Relaxed surfaces of Ti6ON (P-31c)

Miller indices refer to the conventional cell with roughly a = 5.2 Å, c = 9.5 Å. A slab's termination, or an adsorbate's site, needn't be the most stable one. Unless it was free, the lattice is the bulk crystal's, which may come from another functional.

A (0001) slab (8 N, 8 O and 48 Ti atoms), relaxed in r2SCAN:
64
Lattice="5.1503 0 0 0 8.9206 0 0 0 33.6395" pbc="T T F"
O 2.52 7.515 7.617
N 2.523 4.371 7.656
Ti 3.344 5.93 8.387
Ti 3.414 2.992 8.588
Ti 0.893 4.445 8.618
Ti 0.899 7.459 8.638
Ti 3.442 8.871 8.59
Ti 0.84 1.488 8.697
Ti 4.282 1.443 10.849
Ti 4.251 4.493 10.829
Ti 4.339 7.442 10.829
Ti 1.68 0.046 10.857
Ti 1.757 2.985 10.87
Ti 1.717 5.904 10.852
O 2.576 1.485 12.096
N 2.578 4.46 12.077
O 0.005 5.954 12.074
N 5.146 8.919 12.084
Ti 3.463 0.029 13.33
Ti 0.868 1.443 13.334
Ti 3.398 2.991 13.321
Ti 0.889 4.496 13.313
Ti 3.448 5.912 13.31
Ti 0.813 7.445 13.325
Ti 4.333 1.478 15.588
Ti 1.707 3.02 15.586
Ti 4.263 4.432 15.582
Ti 1.764 5.937 15.583
Ti 4.277 7.48 15.585
Ti 1.681 8.887 15.59
N 5.148 0.002 16.823
O 0.002 2.976 16.818
N 2.577 4.462 16.817
O 2.573 7.436 16.821
Ti 0.894 4.427 18.049
Ti 0.811 1.477 18.056
Ti 3.448 3.02 18.054
Ti 3.392 5.938 18.051
Ti 0.868 7.481 18.054
Ti 3.462 8.893 18.058
Ti 1.686 0.036 20.327
Ti 4.278 1.451 20.33
Ti 1.762 2.984 20.315
Ti 4.262 4.489 20.31
Ti 1.707 5.903 20.306
Ti 4.328 7.452 20.319
O 5.15 5.945 21.544
N 5.147 0 21.562
O 2.57 1.493 21.566
N 2.579 4.459 21.555
Ti 3.475 0.033 22.811
Ti 0.858 1.443 22.788
Ti 3.387 2.981 22.811
Ti 0.895 4.506 22.782
Ti 3.443 5.904 22.791
Ti 0.818 7.446 22.77
Ti 1.735 5.948 24.942
Ti 1.676 2.998 25.002
Ti 4.283 4.41 25.049
Ti 1.682 8.906 25.021
Ti 4.312 7.453 25.051
Ti 4.382 1.47 25.253
O 0.056 3.055 26.023
N 0.052 8.831 25.983

A (11-22) slab (10 N, 10 O and 60 Ti atoms), relaxed in r2SCAN:
80
Lattice="8.9206 0 0 0 10.7797 0 0 0 24.132" pbc="T T F"
N 0.005 2.076 7.429
O 2.988 2.075 7.414
O 1.472 7.465 7.414
N 4.456 7.466 7.429
Ti 4.47 0.573 7.491
Ti 7.48 0.592 7.457
Ti 1.472 0.684 7.473
Ti 5.901 5.982 7.457
Ti 8.911 5.963 7.491
Ti 2.988 6.074 7.473
Ti 1.454 3.521 7.81
Ti 4.393 3.54 7.788
Ti 7.533 3.522 7.756
Ti 0.068 8.93 7.788
Ti 3.006 8.911 7.81
Ti 5.848 8.912 7.756
Ti 3.01 1.799 9.629
Ti 8.897 1.809 9.633
Ti 1.45 7.189 9.629
Ti 4.484 7.199 9.633
Ti 5.936 1.845 9.659
Ti 7.445 7.235 9.659
N 4.462 3.317 9.802
O 7.433 3.312 9.813
O 5.948 8.702 9.813
N 8.919 8.706 9.802
Ti 5.943 4.794 9.919
Ti 7.438 10.184 9.919
Ti 3.029 4.804 9.98
Ti 8.872 4.814 10.009
Ti 1.432 10.194 9.98
Ti 4.509 10.204 10.009
Ti 4.426 3.031 11.865
Ti 7.475 3.039 11.892
Ti 1.478 3.071 11.943
Ti 0.034 8.421 11.865
Ti 5.906 8.429 11.892
Ti 2.982 8.461 11.943
N 0 4.54 12.066
O 2.977 4.54 12.066
O 1.484 9.93 12.066
N 4.46 9.93 12.066
Ti 2.982 0.62 12.189
Ti 5.906 0.652 12.24
Ti 1.478 6.01 12.189
Ti 7.475 6.042 12.24
Ti 0.034 0.66 12.267
Ti 4.426 6.05 12.267
Ti 8.872 4.267 14.123
Ti 4.509 9.656 14.123
Ti 3.029 4.277 14.152
Ti 5.943 4.287 14.213
Ti 1.432 9.666 14.152
Ti 7.438 9.677 14.213
O 5.948 0.379 14.32
N 8.919 0.375 14.33
N 4.462 5.764 14.33
O 7.433 5.769 14.32
Ti 7.445 1.846 14.473
Ti 1.45 1.892 14.503
Ti 4.484 1.882 14.499
Ti 5.936 7.236 14.473
Ti 3.01 7.282 14.503
Ti 8.897 7.272 14.499
Ti 0.068 0.151 16.344
Ti 3.006 0.17 16.322
Ti 4.393 5.541 16.344
Ti 1.454 5.56 16.322
Ti 5.848 0.169 16.376
Ti 7.533 5.559 16.376
Ti 8.911 3.118 16.641
Ti 4.47 8.508 16.641
O 1.472 1.616 16.718
N 4.456 1.615 16.703
Ti 2.988 3.007 16.659
Ti 5.901 3.099 16.675
N 0.005 7.005 16.703
O 2.988 7.006 16.718
Ti 1.472 8.397 16.659
Ti 7.48 8.489 16.675

A (10-10) slab (6 N, 6 O and 36 Ti atoms), relaxed in r2SCAN:
48
Lattice="5.1503 0 0 0 9.4697 0 0 0 26.5942" pbc="T T F"
Ti 1.529 1.258 7.432
Ti 3.621 3.477 7.432
Ti 1.597 5.977 7.444
Ti 3.553 8.227 7.444
O 0 7.102 7.472
N 2.575 2.367 8.754
Ti 4.221 5.808 8.758
N 2.575 7.102 8.8
Ti 0.929 8.396 8.758
Ti 4.267 1.128 8.889
Ti 0.884 3.607 8.889
Ti 1.716 1.166 10.282
O 0 2.367 10.346
Ti 3.434 3.569 10.282
Ti 1.744 5.899 10.316
Ti 3.407 8.305 10.316
Ti 4.336 1.131 11.828
Ti 0.815 3.604 11.828
Ti 4.284 5.862 11.846
O 2.575 7.102 11.804
Ti 0.866 8.343 11.846
Ti 1.684 1.137 13.336
N 0 2.367 13.301
Ti 3.466 3.598 13.336
Ti 1.684 5.872 13.259
N 0 7.102 13.293
Ti 3.466 8.333 13.259
Ti 4.284 1.127 14.748
Ti 0.866 3.608 14.748
O 2.575 2.367 14.79
Ti 4.336 5.866 14.766
Ti 0.815 8.338 14.766
O 0 7.102 16.249
Ti 1.744 1.164 16.278
Ti 3.407 3.57 16.278
Ti 1.716 5.901 16.312
Ti 3.434 8.303 16.312
Ti 4.267 5.863 17.705
Ti 0.884 8.342 17.705
Ti 4.221 1.074 17.837
N 2.575 2.367 17.794
Ti 0.929 3.661 17.837
N 2.575 7.102 17.841
O 0 2.367 19.122
Ti 1.597 1.242 19.15
Ti 3.553 3.492 19.15
Ti 1.529 5.993 19.162
Ti 3.621 8.212 19.162

A (2-1-14) slab (12 N, 12 O and 72 Ti atoms), relaxed in r2SCAN:
96
Lattice="8.9206 0 0 0 13.9921 0 0 0 23.9773" pbc="T T F"
Ti 5.903 2.954 7.541
Ti 8.887 2.967 7.511
Ti 0.034 9.964 7.511
Ti 3.018 9.95 7.541
Ti 3.011 3.096 7.569
Ti 5.91 10.093 7.569
N 0.034 1.036 7.718
O 5.951 0.997 7.73
O 2.969 7.993 7.73
N 8.886 8.032 7.718
Ti 3.075 5.999 7.909
Ti 8.888 6.073 7.908
Ti 5.845 12.995 7.909
Ti 0.032 13.069 7.908
Ti 5.887 5.766 8.028
Ti 3.034 12.762 8.028
Ti 7.427 1.096 9.136
Ti 1.494 1.218 9.118
Ti 4.463 1.155 9.138
Ti 1.494 8.092 9.136
Ti 4.457 8.151 9.138
Ti 7.427 8.214 9.118
O 7.414 6.092 9.346
O 1.506 13.088 9.346
N 4.457 6.068 9.397
N 4.464 13.064 9.397
Ti 4.396 4 9.647
Ti 7.486 3.989 9.615
Ti 1.463 4.061 9.632
Ti 1.435 10.985 9.615
Ti 4.525 10.996 9.647
Ti 7.458 11.057 9.632
Ti 5.947 6.314 10.821
Ti 2.974 13.31 10.821
Ti 3.054 6.298 10.908
Ti 8.836 6.278 10.88
Ti 0.085 13.274 10.88
Ti 5.867 13.294 10.908
O 2.952 4.226 11.135
N 8.919 4.227 11.112
N 0.002 11.223 11.112
O 5.968 11.223 11.135
Ti 8.888 2.17 11.329
Ti 0.033 9.166 11.329
Ti 3.003 2.137 11.364
Ti 5.922 2.11 11.393
Ti 2.999 9.106 11.393
Ti 5.918 9.134 11.364
Ti 1.462 4.434 12.584
Ti 4.427 4.373 12.649
Ti 7.463 4.406 12.613
Ti 1.458 11.402 12.613
Ti 4.493 11.369 12.649
Ti 7.459 11.43 12.584
O 7.413 2.317 12.842
O 1.508 9.313 12.842
N 4.458 2.316 12.865
N 4.462 9.312 12.865
Ti 7.514 0.246 13.069
Ti 4.376 0.265 13.098
Ti 1.406 7.242 13.069
Ti 4.545 7.261 13.098
Ti 1.486 0.229 13.156
Ti 7.434 7.225 13.156
Ti 5.923 2.482 14.345
Ti 8.856 2.544 14.33
Ti 0.064 9.54 14.33
Ti 2.997 9.478 14.345
Ti 3.026 2.554 14.362
Ti 5.895 9.55 14.362
O 2.954 0.452 14.631
N 8.917 0.476 14.58
O 5.967 7.448 14.631
N 0.003 7.472 14.58
Ti 0.003 5.389 14.839
Ti 2.966 5.447 14.841
Ti 5.954 12.444 14.841
Ti 8.918 12.385 14.839
Ti 5.954 5.326 14.859
Ti 2.966 12.322 14.859
Ti 1.426 0.778 15.95
Ti 7.494 7.774 15.95
Ti 4.428 0.47 16.069
Ti 7.536 0.544 16.068
Ti 1.385 7.54 16.068
Ti 4.493 7.467 16.069
O 1.491 5.547 16.247
O 7.43 12.543 16.247
N 4.495 5.508 16.26
N 4.426 12.504 16.26
Ti 7.471 3.447 16.408
Ti 1.443 3.59 16.436
Ti 1.449 10.443 16.408
Ti 7.478 10.586 16.436
Ti 4.427 3.576 16.467
Ti 4.494 10.572 16.467

A (10-11) slab (6 N, 6 O and 36 Ti atoms), relaxed in r2SCAN:
48
Lattice="5.1503 0 0 2.5752 10.4676 0 0 0 26.404" pbc="T T F"
Ti 3.52 1.933 7.501
Ti 6.764 9.68 7.792
N 2.567 0.256 8.133
Ti 6.062 6.924 8.167
Ti 1.611 3.989 8.43
Ti 0.871 1.289 8.709
O 5.143 5.239 8.748
Ti 4.347 9.009 8.954
Ti 3.406 6.225 9.338
O 2.577 10.066 9.528
Ti 4.249 3.477 9.577
Ti 3.449 0.757 10.058
N 2.55 4.526 10.142
Ti 6.935 8.337 10.354
Ti 6.02 5.656 10.675
Ti 1.718 2.797 10.987
Ti 0.816 0.076 11.386
Ti 4.269 7.676 11.686
Ti 3.368 5.015 12.018
N 2.59 8.803 12.21
Ti 4.272 2.134 12.379
Ti 6.051 9.905 12.768
O 2.573 3.266 12.863
Ti 6.859 7.075 12.98
Ti 6.017 4.357 13.424
O 5.153 8.166 13.541
Ti 1.675 1.527 13.636
Ti 3.453 9.299 14.025
N 5.135 2.629 14.194
Ti 4.357 6.418 14.386
Ti 3.457 3.756 14.718
Ti 4.334 0.888 15.018
Ti 6.007 8.635 15.417
Ti 1.706 5.776 15.729
Ti 0.791 3.095 16.05
Ti 1.701 0.208 16.346
N 5.175 6.907 16.262
Ti 3.477 7.955 16.827
O 5.149 1.366 16.876
Ti 4.32 5.207 17.066
Ti 3.378 2.423 17.45
O 2.582 6.193 17.656
Ti 6.855 10.143 17.695
Ti 6.115 7.443 17.974
Ti 1.663 4.508 18.237
N 2.583 0.708 18.271
Ti 0.962 1.752 18.612
Ti 4.205 9.5 18.903

A (11-23) slab (12 N, 12 O and 72 Ti atoms), relaxed in r2SCAN:
96
Lattice="8.9206 0 0 -4.4603 12.2213 0 0 0 25.9732" pbc="T T F"
O 1.452 7.218 7.417
N 4.469 7.239 7.438
Ti -3.113 8.802 7.588
Ti 0.068 8.816 7.623
Ti -0.002 5.727 7.728
Ti 5.911 5.781 7.694
Ti 2.994 5.85 7.686
Ti 3.001 8.684 7.71
N -0.001 1.802 8.345
O 2.993 1.806 8.317
Ti 4.381 3.345 8.428
Ti 7.54 3.314 8.402
Ti 1.452 3.311 8.473
Ti 4.453 0.297 8.601
Ti 7.484 0.315 8.598
Ti 1.478 0.418 8.574
Ti -1.477 10.307 9.447
Ti 1.392 10.276 9.459
Ti 4.54 10.318 9.478
Ti -1.493 7.326 9.646
Ti 1.428 7.26 9.622
Ti 4.49 7.303 9.633
O -2.96 8.799 9.596
N -0.026 8.773 9.582
Ti 5.939 4.934 10.302
Ti -0.051 4.974 10.399
Ti 3.023 4.956 10.368
Ti 3.013 1.937 10.539
N 4.461 3.458 10.451
O 7.433 3.456 10.468
Ti -0.035 1.931 10.554
Ti 5.934 1.979 10.575
Ti -3.028 11.915 11.402
Ti 0.045 11.932 11.418
Ti 2.977 11.896 11.351
O 1.501 10.403 11.524
N 4.437 10.414 11.535
Ti -3.026 8.9 11.638
Ti 0.04 8.877 11.604
Ti 2.984 8.922 11.622
Ti 1.482 6.54 12.337
Ti -1.439 6.589 12.373
Ti 4.432 6.589 12.386
Ti 4.426 3.547 12.54
N -0.002 5.07 12.479
O 2.978 5.071 12.473
Ti 1.476 3.606 12.629
Ti 7.467 3.568 12.574
Ti 2.985 1.277 13.345
Ti 0.035 1.336 13.434
Ti 5.914 1.316 13.399
O -2.978 12.034 13.5
N 0.002 12.034 13.494
Ti 1.439 10.516 13.6
Ti 4.489 10.516 13.588
Ti -1.482 10.565 13.636
Ti 3.026 8.205 14.335
O -1.501 6.702 14.449
N 4.483 6.691 14.438
Ti -2.984 8.183 14.351
Ti -0.04 8.228 14.369
Ti -0.045 5.173 14.555
Ti 3.028 5.19 14.571
Ti 5.944 5.209 14.622
Ti 1.447 2.946 15.435
Ti 7.447 2.905 15.399
Ti 4.495 2.953 15.419
N -0.001 1.425 15.522
O 5.948 1.428 15.505
Ti -3.023 12.149 15.605
Ti 0.051 12.131 15.574
Ti 2.981 12.171 15.671
Ti 1.493 9.778 16.327
Ti 4.431 9.802 16.34
N 0.026 8.332 16.391
O 2.96 8.306 16.377
Ti -1.428 9.845 16.351
Ti -1.392 6.829 16.514
Ti 1.477 6.797 16.526
Ti 4.38 6.787 16.495
Ti 2.982 4.465 17.4
Ti 0.007 4.586 17.372
Ti 5.897 4.569 17.375
Ti 0.08 1.538 17.545
Ti 3.008 1.572 17.5
Ti 5.84 1.57 17.571
N 4.462 3.081 17.629
O 1.467 3.077 17.656
Ti 0.002 11.378 18.245
Ti -3.001 8.42 18.263
Ti -2.994 11.254 18.287
Ti 3.01 11.324 18.279
Ti -0.068 8.288 18.35
Ti 3.113 8.303 18.385
N 4.451 9.866 18.535
O -1.452 9.887 18.556

A (10-12) slab (8 N, 8 O and 48 Ti atoms), relaxed in r2SCAN:
64
Lattice="5.1503 0 0 0 13.0097 0 0 0 27.1373" pbc="T T F"
Ti 0.773 1.616 7.581
O 2.357 6.3 7.616
Ti 3.312 8.006 7.559
Ti 1.672 4.391 8.015
Ti 4.125 10.801 7.999
Ti 3.33 0.6 8.544
Ti 0.74 7.04 8.553
N 5.129 5.164 8.676
N 2.545 11.669 8.655
Ti 4.389 3.28 8.939
Ti 1.695 9.782 8.902
Ti 3.387 5.975 9.489
Ti 0.858 12.527 9.469
O 5.1 10.632 9.765
Ti 1.721 2.25 10.066
Ti 4.296 8.724 10.057
Ti 3.426 11.57 10.627
Ti 0.792 5.071 10.668
O 5.15 3.14 10.871
Ti 4.272 1.239 11.048
Ti 1.677 7.721 11.135
Ti 0.795 10.524 11.689
Ti 3.45 3.99 11.754
N 2.587 2.113 11.947
N 5.141 8.619 11.958
Ti 1.763 0.213 12.147
Ti 4.258 6.733 12.147
Ti 0.881 3.015 12.783
Ti 3.464 9.48 12.839
O 2.563 7.595 13.048
Ti 1.759 5.667 13.276
Ti 4.288 12.157 13.295
Ti 0.862 8.522 13.842
Ti 3.391 2.002 13.861
O 2.588 0.074 14.09
Ti 1.686 11.199 14.298
Ti 4.27 4.654 14.354
Ti 0.892 0.937 14.99
Ti 3.388 7.456 14.99
N 2.563 5.556 15.19
N 0.009 12.06 15.18
Ti 1.7 3.679 15.383
Ti 4.356 10.155 15.448
Ti 3.474 12.958 16.003
Ti 0.878 6.43 16.09
O 0.001 4.529 16.266
Ti 4.359 2.598 16.469
Ti 1.725 9.109 16.511
Ti 3.43 5.419 17.071
Ti 0.854 11.955 17.081
O 0.051 10.047 17.372
Ti 1.763 1.694 17.648
Ti 4.292 8.152 17.668
Ti 0.761 4.389 18.198
Ti 3.455 10.897 18.235
N 0.022 2.505 18.462
N 2.606 9.01 18.483
Ti 4.411 0.629 18.584
Ti 1.82 7.069 18.593
Ti 3.479 3.278 19.123
Ti 1.025 9.878 19.138
O 2.793 1.369 19.521
Ti 4.378 6.054 19.557
Ti 1.838 12.673 19.579
